Relaxed structures: Pm-3m SrMnO3(110) on P42/mnm TiO2(100)

1 cell of SrMnO3(110) on 3 of TiO2(100), with [1-10] along [01-1]; the film is strained by +4.9% and −4.4% in the plane and +0.5% along its normal. The learned potential PET-MAD placed the film on the substrate, for up to three pairs of terminations. DFT then relaxed up to 6 Å on each side of the interface, with the rest of the substrate held and the rest of the film rigid, and the same atoms of each slab alone.

The interface (18 Mn, 102 O, 18 Sr and 24 Ti atoms), relaxed in r2SCAN+rVV10:
162
Lattice="2.9574 4.5875 0 -5.9148 4.5875 0 0 0 56" pbc="T T F"
O -0.002 1.715 6.739
O -2.959 6.302 6.739
O -0.002 6.302 6.739
Ti -1.482 2.211 7.714
Ti -4.44 6.798 7.714
Ti -1.482 6.798 7.714
O -2.955 3.413 8.496
O 0.003 3.413 8.496
O -2.955 8 8.496
O -4.435 5.592 9.082
O -1.478 5.592 9.082
O 1.48 5.592 9.082
Ti -2.967 4.555 9.956
Ti -0.01 4.555 9.956
Ti -2.967 9.142 9.956
O -4.437 3.74 10.851
O -1.479 3.74 10.851
O 1.478 3.74 10.851
O 0 1.45 11.364
O -2.957 6.037 11.364
O 0.001 6.037 11.364
Ti -1.479 2.294 12.269
Ti 1.479 2.294 12.269
Ti -1.479 6.881 12.269
O -2.957 3.192 13.167
O 0 3.192 13.167
O -2.957 7.779 13.167
O -4.436 5.485 13.665
O -1.479 5.485 13.665
O 1.479 5.485 13.665
Ti 0 0 14.563
Ti -2.957 4.587 14.563
Ti 0 4.588 14.563
O -4.436 3.689 15.461
O -1.479 3.689 15.461
O 1.479 3.689 15.461
O 0 1.396 15.959
O -2.957 5.983 15.959
O 0 5.983 15.959
Ti -1.479 2.294 16.857
Ti 1.479 2.294 16.857
Ti -1.479 6.881 16.857
O -2.957 3.192 17.755
O 0 3.192 17.755
O -2.957 7.779 17.755
O -4.436 5.485 18.252
O -1.479 5.485 18.252
O 1.479 5.485 18.252
Ti 0 0 19.15
Ti -2.957 4.587 19.15
Ti 0 4.588 19.15
O -4.451 3.702 20.041
O -1.47 3.682 20.021
O 1.486 3.673 20.051
O 0.008 1.372 20.547
O -0.01 5.985 20.546
O -2.955 5.977 20.582
Ti -1.577 2.258 21.421
Ti -4.423 6.824 21.359
Ti -1.497 7.028 21.565
O 0.022 3.182 22.258
O -2.953 3.282 22.262
O -3.002 7.758 22.457
O 1.497 5.495 22.837
O -1.387 5.613 22.848
O -4.527 5.539 22.976
Ti -0.041 4.432 23.532
Ti -0.015 0.107 23.828
Ti -2.862 4.829 23.89
O -1.519 3.681 24.356
O -4.254 3.86 24.921
O 1.142 3.868 24.905
O -2.524 6.042 25.214
O -0.391 1.236 25.254
O 0 6.036 26.227
Mn 1.519 4.905 26.449
Mn -1.562 7.184 26.384
Sr -1.48 3.681 26.665
Sr -4.429 6.078 26.676
O -3.035 8.22 26.764
O -3.669 3.733 27.758
O 0.65 3.751 27.832
O -2.116 5.948 27.848
O -0.817 1.481 27.867
Mn -0.02 2.598 29.199
Mn -2.958 4.88 29.18
O -4.434 6.038 29.17
Sr -0.013 6.028 29.194
Sr -2.965 8.321 29.222
O -1.514 3.7 29.268
O -0.732 1.416 30.539
O -3.735 3.725 30.513
O 0.733 3.733 30.528
O -2.241 6.016 30.529
Sr -1.493 3.73 31.868
Mn 1.465 4.877 31.868
Sr -4.45 6.024 31.868
O -0.014 6.024 31.868
Mn -1.493 7.17 31.868
O -2.972 8.317 31.868
O -0.753 1.436 33.214
O -3.711 3.73 33.214
O 0.725 3.73 33.214
O -2.232 6.024 33.214
Mn -0.014 2.583 34.559
O -1.493 3.73 34.559
Mn -2.971 4.877 34.559
O -4.45 6.024 34.559
Sr -0.014 6.024 34.559
Sr -2.972 8.317 34.559
O -0.753 1.436 35.905
O -3.711 3.73 35.905
O 0.725 3.73 35.905
O -2.232 6.024 35.905
Sr -1.493 3.73 37.251
Mn 1.465 4.877 37.251
Sr -4.45 6.024 37.251
O -0.014 6.024 37.251
Mn -1.493 7.17 37.251
O -2.972 8.317 37.251
O -0.753 1.436 38.597
O -3.711 3.73 38.597
O 0.725 3.73 38.597
O -2.232 6.024 38.597
Mn -0.014 2.583 39.943
O -1.493 3.73 39.943
Mn -2.971 4.877 39.943
O -4.45 6.024 39.943
Sr -0.014 6.024 39.943
Sr -2.972 8.317 39.943
O -0.753 1.436 41.289
O -3.711 3.73 41.289
O 0.725 3.73 41.289
O -2.232 6.024 41.289
Sr -1.493 3.73 42.635
Mn 1.465 4.877 42.635
Sr -4.45 6.024 42.635
O -0.014 6.024 42.635
Mn -1.493 7.17 42.635
O -2.972 8.317 42.635
O 0.717 3.709 43.945
O -2.241 6.007 43.945
O -0.756 1.417 44.024
O -3.714 3.711 44.025
Mn -0.009 2.598 45.343
O -1.492 3.74 45.346
Mn -2.965 4.893 45.34
O -4.449 6.029 45.35
Sr 0.017 6.068 45.32
Sr -2.941 8.363 45.319
O 0.784 3.803 46.547
O -2.174 6.092 46.55
O -0.708 1.531 46.817
O -3.662 3.814 46.824
Mn 1.399 4.792 47.965
Mn -1.556 7.088 47.962
O 0.14 6.271 48.095
O -2.821 8.576 48.088
Sr -1.522 3.9 48.21
Sr -4.479 6.194 48.207
O 0.659 3.796 49.191
O -2.299 6.1 49.191

The strained slab of Pm-3m SrMnO3(110) alone (18 Mn, 54 O and 18 Sr atoms), relaxed in r2SCAN+rVV10:
90
Lattice="2.9574 4.5875 0 -5.9148 4.5875 0 0 0 38.4" pbc="T T F"
O 0.605 3.591 7.406
O -2.352 5.894 7.397
O 0.061 6.122 8.418
Mn 1.341 4.629 8.522
Sr -4.51 6.001 8.535
Mn -1.6 6.914 8.523
O -2.933 8.371 8.481
Sr -1.553 3.732 8.55
O -0.724 1.584 9.806
O -3.69 3.867 9.811
O 0.726 3.88 9.999
O -2.136 6.083 9.984
Mn -0.021 2.546 11.212
O -1.513 3.725 11.239
Mn -2.979 4.837 11.216
Sr 0.022 6.043 11.242
O -4.418 6.093 11.164
Sr -2.953 8.324 11.222
O -0.721 1.409 12.52
O -3.729 3.765 12.534
O 0.726 3.746 12.592
O -2.223 6.052 12.585
Sr -1.483 3.725 13.898
Mn 1.475 4.872 13.898
Sr -4.44 6.019 13.898
O -0.004 6.019 13.898
Mn -1.483 7.166 13.898
O -2.961 8.312 13.898
O -0.743 1.431 15.244
O -3.701 3.725 15.244
O 0.735 3.725 15.244
O -2.222 6.019 15.244
Mn -0.004 2.578 16.59
O -1.483 3.725 16.59
Mn -2.961 4.872 16.59
O -4.44 6.019 16.59
Sr -0.004 6.019 16.59
Sr -2.961 8.312 16.59
O -0.743 1.431 17.936
O -3.701 3.725 17.936
O 0.735 3.725 17.936
O -2.222 6.019 17.936
Sr -1.483 3.725 19.282
Mn 1.475 4.872 19.282
Sr -4.44 6.019 19.282
O -0.004 6.019 19.282
Mn -1.483 7.166 19.282
O -2.961 8.312 19.282
O -0.743 1.431 20.628
O -3.701 3.725 20.628
O 0.735 3.725 20.628
O -2.222 6.019 20.628
Mn -0.004 2.578 21.973
O -1.483 3.725 21.973
Mn -2.961 4.872 21.973
O -4.44 6.019 21.973
Sr -0.004 6.019 21.973
Sr -2.961 8.312 21.973
O -0.743 1.431 23.319
O -3.701 3.725 23.319
O 0.735 3.725 23.319
O -2.222 6.019 23.319
Sr -1.483 3.725 24.665
Mn 1.475 4.872 24.665
Sr -4.44 6.019 24.665
O -0.004 6.019 24.665
Mn -1.483 7.166 24.665
O -2.961 8.312 24.665
O 0.727 3.704 25.975
O -2.231 6.002 25.975
O -0.746 1.412 26.055
O -3.704 3.706 26.055
Mn 0.001 2.593 27.373
O -1.482 3.735 27.376
Mn -2.955 4.888 27.371
O -4.439 6.024 27.38
Sr 0.027 6.063 27.35
Sr -2.931 8.358 27.35
O 0.794 3.798 28.578
O -2.164 6.088 28.581
O -0.698 1.526 28.848
O -3.652 3.809 28.854
Mn 1.409 4.787 29.995
Mn -1.545 7.083 29.993
O 0.15 6.267 30.125
O -2.81 8.571 30.119
Sr -1.511 3.895 30.24
Sr -4.469 6.189 30.237
O 0.669 3.791 31.221
O -2.288 6.095 31.222
